Relaxed point defects in TaSi2 (P6422)

Each is one defect in a periodic cell, named by the atoms that it adds and removes. Nearby atoms may have rearranged, and its site needn't be the most stable one. Unless it was free, the lattice is the bulk crystal's, which may come from another functional.

Rh in place of one Ta atom (RhSi48Ta23), relaxed in r2SCAN:
72
Lattice="4.7795 8.2783 0 4.7795 -8.2783 0 0 0 -13.1106" pbc="T T T"
Ta 4.779 -4.139 -13.106
Si 4.789 1.324 -13.093
Si 4.77 6.954 -13.093
Ta 3.617 -6.217 -10.936
Si 6.031 -4.804 -10.925
Si 3.528 -3.474 -10.925
Ta 5.942 -2.061 -10.936
Si 8.417 -0.658 -10.918
Si 3.605 -0.635 -10.922
Si 1.174 0.635 -10.922
Si 5.921 0.658 -10.918
Ta 3.599 2.081 -10.927
Si 6.024 3.474 -10.925
Si 3.535 4.804 -10.925
Ta 5.96 6.198 -10.927
Si 3.527 -4.806 -8.74
Si 6.032 -3.473 -8.74
Ta 3.581 -2.067 -8.738
Si 1.136 -0.665 -8.734
Si 5.908 -0.66 -8.737
Si 3.643 0.665 -8.734
Si 8.43 0.66 -8.737
Ta 1.198 2.067 -8.738
Ta 5.974 2.068 -8.741
Si 3.521 3.481 -8.736
Si 6.038 4.797 -8.736
Ta 3.585 6.21 -8.741
Si 4.781 -6.964 -6.554
Ta 4.779 -4.139 -6.554
Si 2.39 -2.831 -6.555
Si 7.169 -2.825 -6.555
Si 4.778 -1.315 -6.554
Ta 2.39 0 -6.555
Ta 7.169 0 -6.555
Si 4.778 1.315 -6.556
Si 2.39 2.831 -6.555
Si 7.169 2.825 -6.555
Ta 4.779 4.139 -6.557
Si 4.781 6.964 -6.556
Ta 3.585 -6.21 -4.369
Si 6.038 -4.797 -4.375
Si 3.521 -3.481 -4.375
Ta 1.198 -2.067 -4.372
Ta 5.974 -2.068 -4.369
Si 3.643 -0.665 -4.376
Si 8.43 -0.66 -4.373
Si 1.136 0.665 -4.376
Si 5.908 0.66 -4.373
Ta 3.581 2.067 -4.372
Si 6.032 3.473 -4.37
Si 3.527 4.806 -4.37
Ta 5.96 -6.198 -2.184
Si 3.535 -4.804 -2.186
Si 6.024 -3.474 -2.186
Ta 3.599 -2.081 -2.184
Si 5.921 -0.658 -2.193
Si 1.174 -0.635 -2.188
Si 3.605 0.635 -2.188
Si 8.417 0.658 -2.193
Ta 5.942 2.061 -2.174
Si 3.528 3.474 -2.186
Si 6.031 4.804 -2.186
Ta 3.617 6.217 -2.174
Si 4.77 -6.954 -0.018
Si 2.39 -2.881 0
Si 7.169 -2.819 0
Si 4.789 -1.324 -0.018
Rh 2.39 0 0
Ta 7.169 0 0
Si 7.169 2.819 0
Si 2.39 2.881 0
Ta 4.779 4.139 -0.005

Rh in place of one Si atom (RhSi47Ta24), relaxed in r2SCAN:
72
Lattice="4.7795 8.2783 0 4.7795 -8.2783 0 0 0 -13.1106" pbc="T T T"
Ta 7.137 -0.029 -13.099
Si 2.278 2.754 -13.086
Si 1.113 0.678 -10.977
Si 6.005 -4.812 -10.926
Si 3.525 -3.486 -10.918
Ta 5.978 -2.063 -10.928
Si 3.635 -0.651 -10.925
Si 8.43 -0.651 -10.932
Si 5.922 0.661 -10.917
Ta 3.6 2.079 -10.923
Si 6.049 3.477 -10.934
Si 3.529 4.795 -10.93
Ta 5.964 6.202 -10.929
Ta 8.335 2.078 -10.837
Si 1.143 -0.644 -8.756
Ta 5.961 -6.208 -8.74
Si 3.529 -4.784 -8.714
Si 6.035 -3.482 -8.743
Ta 3.579 -2.064 -8.741
Si 5.916 -0.659 -8.739
Si 8.427 0.638 -8.722
Si 3.643 0.659 -8.744
Ta 5.991 2.066 -8.733
Si 3.523 3.481 -8.743
Si 6.024 4.793 -8.737
Ta 3.588 6.2 -8.734
Si 4.779 -6.969 -6.555
Ta 4.779 -4.137 -6.555
Si 2.388 -2.824 -6.558
Si 7.171 -2.824 -6.553
Si 4.779 -1.318 -6.555
Ta 2.396 -0.002 -6.56
Ta 7.163 -0.002 -6.551
Si 4.779 1.313 -6.555
Si 2.391 2.825 -6.562
Ta 4.779 4.142 -6.555
Si 4.779 6.963 -6.555
Si 7.168 2.825 -6.549
Ta 3.598 -6.208 -4.371
Si 6.03 -4.784 -4.397
Si 3.524 -3.482 -4.367
Ta 5.98 -2.064 -4.369
Si 3.643 -0.659 -4.372
Si 8.416 -0.644 -4.355
Si 1.132 0.638 -4.389
Si 5.916 0.659 -4.367
Ta 3.568 2.066 -4.377
Si 6.036 3.481 -4.368
Si 3.535 4.793 -4.373
Ta 5.971 6.2 -4.376
Ta 1.224 2.078 -2.274
Si 3.554 -4.812 -2.184
Si 6.034 -3.486 -2.193
Ta 3.581 -2.063 -2.182
Si 1.129 -0.651 -2.179
Si 5.924 -0.651 -2.186
Si 3.637 0.661 -2.193
Ta 5.959 2.079 -2.188
Si 3.51 3.477 -2.176
Si 6.03 4.795 -2.181
Ta 3.595 6.202 -2.182
Si 8.446 0.678 -2.134
Rh 4.779 -6.933 0
Ta 4.779 -4.082 0
Si 2.383 -2.842 -0.001
Si 7.176 -2.842 0.001
Si 4.779 -1.303 0
Ta 2.422 -0.029 -0.011
Si 4.779 1.319 0
Si 7.281 2.754 -0.024
Ta 4.779 4.123 0
Si 4.779 7.07 0
